Relaxed point defects in MoTeSe (P-6m2)

Each is one defect in a periodic cell, named by the atoms that it adds and removes. Nearby atoms may have rearranged, and its site needn't be the most stable one. Unless it was free, the lattice is the bulk crystal's, which may come from another functional.

One Mo vacancy (Mo17Se18Te18, charge -3, atomic moments summing to 2.6 μB), relaxed in r2SCAN+rVV10:
53
Lattice="10.2666 0 0 5.1333 8.8912 0 0 0 13.6161" pbc="T T T"
Te 3.409 1.96 1.846
Te 6.835 1.962 1.837
Te 10.261 1.96 1.848
Te 5.121 4.929 1.837
Te 8.55 4.928 1.836
Te 11.97 4.926 1.842
Te 6.837 7.895 1.847
Te 10.258 7.893 1.846
Te 13.686 7.895 1.85
Se 5.101 2.951 5.217
Se 8.592 2.957 5.21
Se 11.974 3.036 5.187
Se 13.688 5.946 5.172
Se 6.863 5.957 5.214
Se 10.299 5.957 5.176
Se 5.138 8.883 5.195
Se 8.613 8.872 5.191
Se 12.009 8.881 5.168
Mo 5.179 0.922 6.797
Mo 8.539 0.943 6.809
Mo 6.849 3.949 6.805
Mo 3.388 4.023 6.816
Mo 10.312 4.02 6.796
Mo 5.089 6.918 6.799
Mo 8.635 6.916 6.815
Mo 11.999 6.929 6.805
Se 0.004 0.005 8.408
Se 5.108 2.941 8.395
Se 8.597 2.959 8.396
Se 11.993 3.033 8.425
Se 10.307 5.942 8.435
Se 6.857 5.956 8.4
Se 13.697 5.963 8.44
Se 8.61 8.853 8.424
Se 11.995 8.881 8.44
Te 3.409 1.963 11.763
Te 6.835 1.962 11.774
Te 10.261 1.963 11.762
Te 5.122 4.93 11.774
Te 8.548 4.931 11.774
Te 11.97 4.929 11.765
Te 6.834 7.895 11.761
Te 10.257 7.895 11.764
Te 13.685 7.897 11.76
Mo 5.114 2.944 13.613
Mo 8.548 2.944 13.613
Mo 11.966 2.952 13.613
Mo 6.831 5.917 13.614
Mo 10.262 5.918 13.613
Mo 13.671 5.92 13.613
Mo 8.548 8.874 13.612
Mo 11.968 8.867 13.613
Mo 15.383 8.874 13.613

One Mo vacancy (Mo17Se18Te18, charge -1, atomic moments summing to 0.7 μB), loosely relaxed in r2SCAN+rVV10:
53
Lattice="10.2666 0 0 5.1333 8.8912 0 0 0 13.6161" pbc="T T T"
Mo 8.411 3.076 0.006
Mo 11.844 3.174 0.004
Te 13.831 7.98 1.563
Te 3.299 1.906 1.708
Te 6.784 7.838 1.704
Te 10.181 1.997 1.775
Te 6.806 1.978 1.862
Te 5.123 4.898 1.856
Te 8.604 4.976 1.922
Te 11.955 4.995 1.963
Te 10.288 7.865 1.973
Se 0.022 0.018 5.177
Se 3.434 0.014 5.182
Se 6.872 0.016 5.182
Se 1.728 2.976 5.179
Se 5.141 2.975 5.185
Se 8.569 2.98 5.182
Se 6.858 5.945 5.184
Se 10.28 5.943 5.196
Se 3.445 5.953 5.187
Mo 1.727 1.003 6.806
Mo 5.15 0.994 6.805
Mo 8.58 1.003 6.804
Mo 3.432 3.971 6.808
Mo 6.854 3.963 6.806
Mo 10.281 3.959 6.803
Mo 5.153 6.937 6.809
Mo 8.565 6.932 6.809
Mo 11.999 6.932 6.806
Se 0.021 0.02 8.435
Se 3.435 0.018 8.433
Se 6.873 0.016 8.425
Se 1.725 2.977 8.43
Se 5.142 2.973 8.428
Se 8.572 2.977 8.429
Se 6.86 5.942 8.431
Se 10.282 5.94 8.416
Se 3.445 5.952 8.43
Te 10.297 7.863 11.633
Te 5.12 4.893 11.748
Te 8.611 4.962 11.69
Te 11.95 4.986 11.654
Te 6.812 1.977 11.756
Te 3.296 1.911 11.903
Te 10.183 1.967 11.885
Te 6.807 7.821 11.864
Te 13.832 7.974 12.046
Mo 6.659 0.02 13.615
Mo 5.137 2.956 13.614
Mo 3.36 5.748 13.612
Mo 6.879 5.731 13.607
Mo 10.32 5.972 13.614
Mo 8.685 8.681 13.607

Mo in place of one Se atom (Mo19Se17Te18, charge -2), loosely relaxed in r2SCAN+rVV10:
54
Lattice="10.2666 0 0 5.1333 8.8912 0 0 0 13.6161" pbc="T T T"
Mo 0.011 0.02 0.03
Mo 6.839 0 0.05
Mo 5.136 2.968 0.038
Mo 11.967 2.963 0.049
Mo 6.83 5.935 0.049
Mo 10.276 5.945 0.047
Mo 8.562 8.881 0.049
Mo 8.566 2.944 0.05
Mo 3.429 5.927 0.051
Te 3.43 1.978 1.88
Te 6.841 1.98 1.885
Te 10.275 1.962 1.901
Te 5.135 4.936 1.887
Te 8.561 4.944 1.876
Te 11.983 4.946 1.886
Te 6.833 7.918 1.893
Te 10.274 7.91 1.895
Te 13.717 7.923 1.891
Se 3.434 0.005 5.114
Se 6.914 0.022 5.12
Se 1.724 2.975 5.112
Se 10.298 5.942 5.138
Se 3.483 5.982 5.135
Se 5.153 2.975 5.162
Se 8.567 2.98 5.152
Se 6.855 5.937 5.16
Mo 15.182 8.743 5.197
Mo 1.419 0.824 6.473
Mo 10.264 3.96 6.736
Mo 8.567 6.9 6.739
Mo 12.013 6.938 6.744
Mo 5.196 0.987 6.764
Mo 8.47 1.086 6.836
Mo 3.452 4.001 6.767
Mo 6.876 3.968 6.794
Mo 5.177 6.772 6.865
Se 3.411 0.026 8.312
Se 1.731 2.936 8.319
Se 10.298 5.938 8.349
Se 5.137 2.962 8.378
Se 8.588 3.038 8.446
Se 13.655 5.914 8.431
Se 11.957 8.872 8.423
Se 15.375 8.878 8.369
Se 6.939 5.911 8.457
Te 3.42 1.977 11.822
Te 6.851 1.979 11.818
Te 10.274 1.987 11.801
Te 5.134 4.949 11.814
Te 8.559 4.943 11.84
Te 11.983 4.949 11.824
Te 6.852 7.91 11.812
Te 10.272 7.914 11.81
Te 13.696 7.91 11.821

Mo in place of one Te atom (Mo19Se18Te17, charge +2), relaxed in r2SCAN+rVV10:
54
Lattice="10.2666 0 0 5.1333 8.8912 0 0 0 13.6161" pbc="T T T"
Mo 11.826 2.889 0.018
Mo 10.269 0.201 0.081
Mo 8.715 2.885 0.062
Mo 5.115 2.989 0.081
Mo 3.43 5.897 0.085
Mo 6.801 5.904 0.095
Mo 10.245 5.97 0.062
Mo 8.574 8.854 0.063
Mo 11.939 8.87 0.065
Mo 10.301 2.037 1.766
Te 3.337 1.957 1.886
Te 6.899 1.969 1.891
Te 8.587 4.894 1.914
Te 11.913 4.884 1.894
Te 6.814 7.955 1.917
Te 13.705 7.956 1.898
Te 5.113 4.928 1.961
Te 10.271 7.913 1.952
Se 5.142 2.951 5.147
Se 13.684 5.94 5.149
Se 3.432 0.005 5.173
Se 6.855 0.006 5.172
Se 10.277 0.035 5.154
Se 11.955 2.95 5.153
Se 8.593 2.953 5.155
Se 6.868 5.942 5.152
Se 10.275 5.935 5.172
Mo 3.426 3.951 6.75
Mo 1.719 0.988 6.788
Mo 5.142 0.99 6.784
Mo 8.563 0.99 6.786
Mo 6.852 3.95 6.751
Mo 10.273 3.955 6.786
Mo 5.138 6.919 6.752
Mo 8.564 6.919 6.786
Mo 11.986 6.919 6.784
Se 3.433 0.004 8.409
Se 6.856 0.003 8.408
Se 1.732 2.975 8.391
Se 5.141 2.98 8.381
Se 8.551 2.975 8.391
Se 3.441 5.923 8.382
Se 6.844 5.925 8.382
Se 10.277 5.932 8.406
Se 5.142 8.88 8.391
Te 10.258 1.98 11.608
Te 3.427 1.961 11.841
Te 5.12 4.935 11.849
Te 11.965 4.965 11.837
Te 10.265 7.912 11.797
Te 6.838 1.977 11.856
Te 8.543 4.96 11.852
Te 6.838 7.898 11.86
Te 13.69 7.907 11.866

One Mo vacancy (Mo37Se38Te38, charge -4), relaxed in r2SCAN+rVV10:
113
Lattice="-11.9778 -8.8912 0 -13.6889 5.9275 0 -6.8444 0 -13.6161" pbc="T T T"
Mo -17.114 -5.927 -13.598
Mo -29.083 -2.967 -13.599
Mo -18.825 -2.967 -13.612
Mo -27.385 -0.001 -13.608
Mo -20.537 0.002 -13.611
Mo -6.851 -0.009 -13.6
Mo -22.245 2.968 -13.614
Mo -18.82 2.966 -13.606
Te -22.249 -6.925 -11.787
Te -18.826 -6.921 -11.754
Te -27.371 -3.959 -11.761
Te -23.953 -3.963 -11.778
Te -20.536 -3.958 -11.772
Te -17.113 -3.95 -11.758
Te -13.693 -3.948 -11.775
Te -25.67 -0.992 -11.769
Te -22.249 -0.99 -11.773
Te -18.822 -0.986 -11.773
Te -15.397 -0.985 -11.781
Te -11.982 -0.987 -11.794
Te -8.565 -0.989 -11.76
Te -23.963 1.978 -11.78
Te -20.534 1.98 -11.767
Te -17.101 1.977 -11.776
Te -13.681 1.97 -11.794
Te -15.403 -6.919 -11.748
Te -18.821 4.941 -11.75
Se -20.446 -5.967 -8.4
Se -13.756 -5.973 -8.401
Se -17.107 -5.795 -8.402
Se -28.974 -3.02 -8.4
Se -25.583 -3.005 -8.43
Se -22.185 -2.975 -8.427
Se -12.029 -3.005 -8.43
Se -8.632 -3.005 -8.434
Se -18.813 -2.868 -8.432
Se -15.407 -2.884 -8.432
Se -6.956 -0.073 -8.409
Se -23.99 -0.034 -8.427
Se -13.681 0.004 -8.441
Se -10.323 -0.048 -8.432
Se -20.542 0.057 -8.425
Se -17.114 0.075 -8.428
Se -15.317 2.943 -8.431
Se -11.903 2.942 -8.43
Se -18.818 3.056 -8.398
Mo -22.179 -4.957 -6.808
Mo -12.017 -4.975 -6.807
Mo -18.775 -4.818 -6.809
Mo -15.431 -4.826 -6.807
Mo -27.29 -2.061 -6.808
Mo -23.899 -2.007 -6.808
Mo -10.334 -2.023 -6.807
Mo -6.965 -2.004 -6.808
Mo -20.52 -1.91 -6.808
Mo -17.108 -1.886 -6.807
Mo -13.692 -1.943 -6.808
Mo -8.622 0.899 -6.808
Mo -22.298 0.968 -6.807
Mo -15.361 0.988 -6.808
Mo -11.989 0.971 -6.807
Mo -18.826 1.053 -6.807
Mo -16.986 3.937 -6.807
Mo -13.603 3.915 -6.807
Se -20.445 -5.964 -5.216
Se -13.755 -5.972 -5.213
Se -17.105 -5.792 -5.213
Se -25.582 -3.004 -5.186
Se -22.185 -2.974 -5.189
Se -12.029 -3.004 -5.185
Se -8.632 -3.003 -5.181
Se -18.814 -2.868 -5.184
Se -15.407 -2.883 -5.182
Se -6.944 -0.063 -5.218
Se -3.306 -0.056 -5.214
Se -23.989 -0.034 -5.188
Se -13.681 0.004 -5.174
Se -10.32 -0.047 -5.184
Se -20.541 0.057 -5.19
Se -17.114 0.076 -5.186
Se -15.316 2.943 -5.184
Se -11.902 2.944 -5.184
Se -18.819 3.057 -5.217
Te -15.397 -6.922 -1.866
Te -17.112 -3.949 -1.86
Te -8.563 -0.994 -1.863
Te -5.134 -0.988 -1.869
Te -6.843 1.973 -1.871
Te -15.391 4.936 -1.855
Te -11.976 -6.926 -1.831
Te -23.952 -3.951 -1.826
Te -13.692 -3.958 -1.842
Te -10.275 -3.962 -1.836
Te -6.853 -3.956 -1.845
Te -20.534 -3.949 -1.843
Te -22.25 -0.993 -1.827
Te -18.829 -0.988 -1.836
Te -15.402 -0.988 -1.84
Te -11.984 -0.992 -1.838
Te -17.109 1.977 -1.847
Te -13.684 1.977 -1.835
Te -10.267 1.975 -1.844
Mo -17.109 -5.926 -0.02
Mo -13.691 -5.934 0
Mo -18.821 -2.968 0.001
Mo -15.404 -2.966 -0.001
Mo -8.565 -2.963 -0.002
Mo -5.138 -2.963 -0.012
Mo -17.115 0 0
Mo -10.267 -0.002 -0.002
Mo -6.851 -0.004 -0.023
Mo -3.417 -0.008 -0.018
Mo -8.55 2.964 -0.01
